Relaxed structures from a DFT study of perovskite CaHfO3; (001) film at +3% biaxial strain

They can include metastable forms, forms that only their symmetry keeps from distorting, and reference structures, such as a clean host or a free molecule. Many lattices were held, and may come from another functional. Learned potentials proposed many of the starting structures, and made any amorphous part.

A crystal, started in the perovskite structure (CaHfO3), relaxed in PBEsol while clamped as a (001) film:
{"group": "P2_1/m", "cell": {"a": 5.566, "b": 8.187, "c": 5.757, "beta": 92.59}, "sites": [["Ca", "2e", 0.0189, 0.75, 0.0489], ["Ca", "2e", 0.4912, 0.75, 0.5484], ["Hf", "2b", 0.5, 0, 0], ["Hf", "2c", 0, 0, 0.5], ["O", "2e", 0.0985, 0.25, 0.5426], ["O", "2e", 0.3997, 0.25, 0.0318], ["O", "4f", 0.1982, 0.559, 0.7988], ["O", "4f", 0.3001, 0.5505, 0.2979]]}

A crystal, started in the perovskite structure (CaHfO3), relaxed in r2SCAN+rVV10 while clamped as a (001) film:
{"group": "P2_1/m", "cell": {"a": 5.571, "b": 8.191, "c": 5.759, "beta": 92.58}, "sites": [["Ca", "2e", 0.0181, 0.75, 0.0486], ["Ca", "2e", 0.4916, 0.75, 0.5483], ["Hf", "2b", 0.5, 0, 0], ["Hf", "2c", 0, 0, 0.5], ["O", "2e", 0.097, 0.25, 0.5415], ["O", "2e", 0.4012, 0.25, 0.0309], ["O", "4f", 0.1979, 0.5577, 0.7991], ["O", "4f", 0.3005, 0.5495, 0.2981]]}

A crystal, started in the perovskite structure (CaHfO3), relaxed in LDA while clamped as a (001) film:
{"group": "P2_1/m", "cell": {"a": 5.505, "b": 8.111, "c": 5.711, "beta": 92.62}, "sites": [["Ca", "2e", 0.0205, 0.75, 0.0515], ["Ca", "2e", 0.4901, 0.75, 0.551], ["Hf", "2b", 0.5, 0, 0], ["Hf", "2c", 0, 0, 0.5], ["O", "2e", 0.1015, 0.25, 0.5445], ["O", "2e", 0.3967, 0.25, 0.0332], ["O", "4f", 0.1972, 0.5614, 0.7995], ["O", "4f", 0.3012, 0.5521, 0.2986]]}
